Relaxed structures from a DFT study of interstitial O in amorphous In-Ga oxide (In:Ga = 1:2)

They can include metastable forms and reference structures, such as a clean host or a free molecule. Learned potentials proposed many of the starting structures, and made any amorphous part.

A periodic cell (Ga48In24O109, charge -2), relaxed in HSE06:
181
Lattice="13.1128 0 0 0 13.1128 0 0 0 13.1128" pbc="T T T"
O 7.537 11.753 0.04
Ga 6.327 8.478 0.115
O 10.925 4.031 0.168
Ga 1.951 6.802 0.184
O 5.177 4.16 0.299
In 11.581 10.799 0.448
O 1.87 11.004 0.367
O 8.134 3.331 0.481
In 12.961 4.035 0.564
Ga 1.1 12.662 0.643
In 6.94 5.058 0.728
O 2.963 2.591 0.938
O 11.142 7.335 0.859
In 11.288 1.069 0.986
O 4.779 8.658 1.102
O 5.792 0.675 1.169
O 7.661 8.998 1.233
In 3.917 10.792 1.294
O 3.275 6.21 1.351
In 9.143 7.584 1.374
Ga 9.585 3.876 1.518
O 0.987 7.845 1.458
O 10.108 9.84 1.544
O 12.978 2.181 1.573
Ga 4.123 1.343 1.66
In 8.364 10.963 1.792
O 8.712 5.485 1.891
O 3.274 12.865 1.923
In 3.819 4.306 1.952
Ga 12.542 7.051 1.962
O 12.931 5.278 2.225
O 10.127 2.341 2.325
O 10.823 12.614 2.27
O 5.635 5.808 2.431
O 12.582 10.317 2.38
O 0.603 12.904 2.446
Ga 4.445 7.401 2.468
O 5.72 11.215 2.514
O 8.204 12.936 2.533
Ga 6.41 12.966 2.711
O 4.541 2.547 3.049
O 2.773 10.383 2.978
Ga 11.051 9.342 3.146
In 1.384 8.942 3.182
Ga 0.187 1.568 3.343
O 9.886 7.838 3.304
Ga 12.217 11.89 3.388
O 2.377 4.148 3.541
O 12.472 8.025 3.592
In 9.751 0.772 3.744
Ga 0.66 4.703 3.724
O 3.049 7.503 3.662
In 2.257 12.322 3.728
O 8.023 10.222 3.786
O 5.718 8.355 3.865
Ga 6.182 10.118 3.938
O 7 3.606 4.016
Ga 6.496 5.355 3.978
O 12.764 3.215 4.159
O 11.976 0.553 4.337
O 1.84 1.331 4.26
O 5.919 0.499 4.365
O 10.752 10.74 4.354
Ga 9.512 6.574 4.542
Ga 5.68 2.341 4.571
O 10.015 4.802 4.654
O 7.689 6.526 4.677
Ga 2.685 2.851 4.842
O 0.358 11.55 4.833
Ga 9.053 11.067 5.014
O 0.467 5.828 5.083
O 8.614 12.817 5.204
Ga 11.351 3.594 5.277
O 5.283 5.865 5.302
O 10.059 2.254 5.351
O 1.49 8.595 5.428
In 8.454 3.481 5.538
Ga 3.019 7.483 5.482
Ga 6.154 7.571 5.536
O 2.881 11.646 5.531
O 6.01 10.987 5.572
O 4.343 3.204 5.655
In 12.606 7.53 5.691
O 10.318 7.281 6.053
Ga 6.908 13.108 6.106
O 6.847 1.992 6.165
In 12.636 12.928 6.223
O 4.511 8.26 6.281
O 1.762 3.432 6.361
Ga 4.424 11.36 6.396
Ga 4.251 4.934 6.529
O 2.726 5.946 6.514
In 1.326 10.38 6.453
O 12.142 9.3 6.627
O 9.079 10.28 6.725
O 12.161 4.262 6.771
Ga 0.907 5.107 6.813
Ga 10.412 8.969 6.893
O 7.291 7.911 6.972
O 7.729 4.605 7.071
O 5.016 12.946 7.114
O 10.876 12.831 7.414
O 12.941 1.455 7.482
O 0.007 6.64 7.55
O 3.436 10.267 7.615
O 0.718 11.925 7.68
O 7.766 12.558 7.705
In 8.638 6.363 7.774
Ga 1.324 2.438 7.872
In 6.337 3.08 7.89
Ga 7.724 9.458 7.988
O 5.069 4.628 8.135
Ga 4.59 8.723 8.088
Ga 9.508 11.828 8.297
O 9.481 8.241 8.373
Ga 4.056 0.465 8.539
Ga 11.529 0.967 8.632
O 2.636 1.507 8.604
Ga 11.848 4.302 8.597
O 10.018 5 8.569
O 1.069 9.448 8.559
O 6.008 9.805 8.559
O 0.764 4.059 8.716
O 8 2.318 8.765
O 4.524 7.063 8.852
Ga 0.282 7.809 8.925
O 10.985 2.64 9.004
O 11.012 10.597 8.983
O 5.48 1.516 9.198
Ga 9.314 3.416 9.165
Ga 2.538 10.513 9.281
O 8.547 10.464 9.353
In 12.877 11.275 9.384
In 7.418 0.433 9.5
Ga 5.741 5.806 9.631
O 7.528 6.453 9.682
Ga 10.297 9.129 9.805
O 3.661 12.134 9.773
O 9.477 13.11 9.774
O 1.433 6.803 9.906
O 11.88 8.085 10.002
O 3.745 9.315 9.996
O 12.137 0.027 10.127
O 12.009 4.842 10.428
In 5.352 10.505 10.517
O 5.894 4.067 10.64
In 3.303 7.35 10.628
In 0.994 4.924 10.738
O 1.386 10.957 10.713
O 6.654 12.076 10.771
Ga 5.306 2.305 10.911
O 9.193 3.597 11.001
O 3.579 3.082 11.207
Ga 8.346 7.109 11.215
Ga 10.641 12.942 11.218
O 5.053 6.405 11.307
O 9.296 8.737 11.311
In 8.265 10.662 11.501
O 7.121 1.437 11.557
Ga 10.581 4.643 11.555
O 6.589 9.248 11.605
Ga 3.394 12.612 11.601
O 9.967 6.332 11.704
Ga 4.39 4.726 11.843
O 4.712 0.787 11.864
O 2.676 5.538 11.914
O 0.819 3.249 12.046
In 11.84 7.457 11.998
O 10.236 11.33 11.969
Ga 8.598 2.295 12.173
O 2.327 8.312 12.245
Ga 1.283 9.809 12.231
Ga 2.36 2.315 12.338
O 2.022 0.473 12.364
O 10.091 1.193 12.389
O 12.612 9.417 12.379
O 4.463 11.331 12.421
Ga 6.276 13.004 12.539
O 0.218 6.033 12.661
O 7.401 6.867 12.849
O 12.46 12.658 13.082
